Relaxed structures: Ru(0001) on Sb2O3(100) (valentinite structure)

The metal film is strained to fit the substrate, and the learned potential PET-MAD placed it. DFT then relaxed the substrate's upper half and the film's two nearest planes, with the rest of the film rigid.

The substrate's slab alone (48 O and 32 Sb atoms), relaxed in r2SCAN+rVV10:
80
Lattice="0 5.3895 0 -24.7332 0 0 0 0 28.7771" pbc="T T F"
Sb -23.117 0.977 5.501
Sb -10.75 0.977 5.501
Sb -20.172 3.672 5.5
Sb -7.805 3.672 5.5
O -19.229 1.998 6.046
O -6.862 1.998 6.046
O -24.06 4.693 6.047
O -11.693 4.693 6.047
O -21.497 0.167 6.309
O -9.131 0.167 6.309
O -21.792 2.862 6.309
O -9.425 2.862 6.309
O -24.001 1.888 7.042
O -11.635 1.888 7.042
O -19.285 4.584 7.04
O -6.919 4.584 7.04
Sb -20.017 0.999 7.525
Sb -7.651 0.999 7.525
Sb -23.271 3.694 7.527
Sb -10.904 3.694 7.527
Sb -13.944 1.716 7.853
Sb -1.578 1.716 7.853
Sb -16.975 4.412 7.855
Sb -4.608 4.412 7.855
O -17.837 0.794 8.401
O -5.47 0.794 8.401
O -13.083 3.489 8.399
O -0.717 3.489 8.399
O -15.448 2.593 8.913
O -3.081 2.593 8.913
O -15.473 5.287 8.916
O -3.106 5.287 8.916
O -13.091 0.786 9.392
O -0.725 0.786 9.392
O -17.828 3.481 9.393
O -5.461 3.481 9.393
Sb -16.975 1.731 9.948
Sb -4.608 1.731 9.948
Sb -13.942 4.426 9.948
Sb -1.575 4.426 9.948
Sb -23.115 0.967 10.378
Sb -10.748 0.967 10.378
Sb -20.171 3.66 10.38
Sb -7.805 3.66 10.38
O -19.285 1.918 10.925
O -6.918 1.918 10.925
O -24.001 4.613 10.921
O -11.635 4.613 10.921
O -21.596 0.095 11.398
O -9.229 0.095 11.398
O -21.692 2.79 11.396
O -9.326 2.79 11.396
O -24.023 1.887 11.918
O -11.656 1.887 11.918
O -19.266 4.579 11.922
O -6.899 4.579 11.922
Sb -20.093 0.972 12.475
Sb -7.726 0.972 12.475
Sb -23.192 3.668 12.472
Sb -10.826 3.668 12.472
Sb -13.827 1.678 12.742
Sb -1.46 1.678 12.742
Sb -17.094 4.371 12.743
Sb -4.728 4.371 12.743
O -17.817 0.791 13.238
O -5.45 0.791 13.238
O -13.106 3.489 13.235
O -0.74 3.489 13.235
O -15.306 2.514 13.966
O -2.94 2.514 13.966
O -15.616 5.209 13.968
O -3.25 5.209 13.968
O -13.051 0.675 14.227
O -0.684 0.675 14.227
O -17.871 3.368 14.229
O -5.504 3.368 14.229
Sb -16.921 1.7 14.778
Sb -4.554 1.7 14.778
Sb -14 4.396 14.777
Sb -1.634 4.396 14.777

The strained film alone (80 Ru atoms), relaxed in r2SCAN+rVV10:
80
Lattice="0 5.3895 0 -24.7332 0 0 0 0 28.7771" pbc="T T F"
Ru -19.838 0.235 17.175
Ru -14.891 0.235 17.175
Ru -9.944 0.235 17.175
Ru -4.998 0.235 17.175
Ru -0.051 0.235 17.175
Ru -22.311 1.582 17.175
Ru -17.364 1.582 17.175
Ru -12.418 1.582 17.175
Ru -7.471 1.582 17.175
Ru -2.524 1.582 17.175
Ru -19.838 2.929 17.175
Ru -14.891 2.93 17.175
Ru -9.944 2.93 17.175
Ru -4.998 2.93 17.175
Ru -0.051 2.929 17.175
Ru -22.311 4.277 17.175
Ru -17.364 4.277 17.175
Ru -12.418 4.277 17.175
Ru -7.471 4.277 17.175
Ru -2.524 4.277 17.175
Ru -21.457 0.234 19.183
Ru -16.51 0.234 19.183
Ru -11.563 0.234 19.183
Ru -6.617 0.234 19.183
Ru -1.67 0.234 19.183
Ru -23.93 1.582 19.183
Ru -18.983 1.582 19.183
Ru -14.037 1.582 19.183
Ru -9.09 1.582 19.183
Ru -4.143 1.582 19.183
Ru -21.457 2.929 19.183
Ru -16.51 2.929 19.183
Ru -11.563 2.929 19.183
Ru -6.617 2.929 19.183
Ru -1.67 2.929 19.183
Ru -23.93 4.277 19.183
Ru -18.983 4.277 19.183
Ru -14.037 4.277 19.183
Ru -9.09 4.277 19.183
Ru -4.143 4.277 19.183
Ru -19.83 0.235 21.268
Ru -14.883 0.235 21.268
Ru -9.936 0.235 21.268
Ru -4.99 0.235 21.268
Ru -0.043 0.235 21.268
Ru -22.303 1.582 21.268
Ru -17.356 1.582 21.268
Ru -12.41 1.582 21.268
Ru -7.463 1.582 21.268
Ru -2.516 1.582 21.268
Ru -19.83 2.93 21.268
Ru -14.883 2.93 21.268
Ru -9.936 2.93 21.268
Ru -4.99 2.93 21.268
Ru -0.043 2.93 21.268
Ru -22.303 4.277 21.268
Ru -17.356 4.277 21.268
Ru -12.41 4.277 21.268
Ru -7.463 4.277 21.268
Ru -2.516 4.277 21.268
Ru -21.479 0.235 23.396
Ru -16.532 0.235 23.396
Ru -11.585 0.235 23.396
Ru -6.639 0.235 23.396
Ru -1.692 0.235 23.396
Ru -23.952 1.582 23.396
Ru -19.005 1.582 23.396
Ru -14.059 1.582 23.396
Ru -9.112 1.582 23.396
Ru -4.165 1.582 23.396
Ru -21.479 2.93 23.396
Ru -16.532 2.93 23.396
Ru -11.585 2.93 23.396
Ru -6.639 2.93 23.396
Ru -1.692 2.93 23.396
Ru -23.952 4.277 23.396
Ru -19.005 4.277 23.396
Ru -14.059 4.277 23.396
Ru -9.112 4.277 23.396
Ru -4.165 4.277 23.396
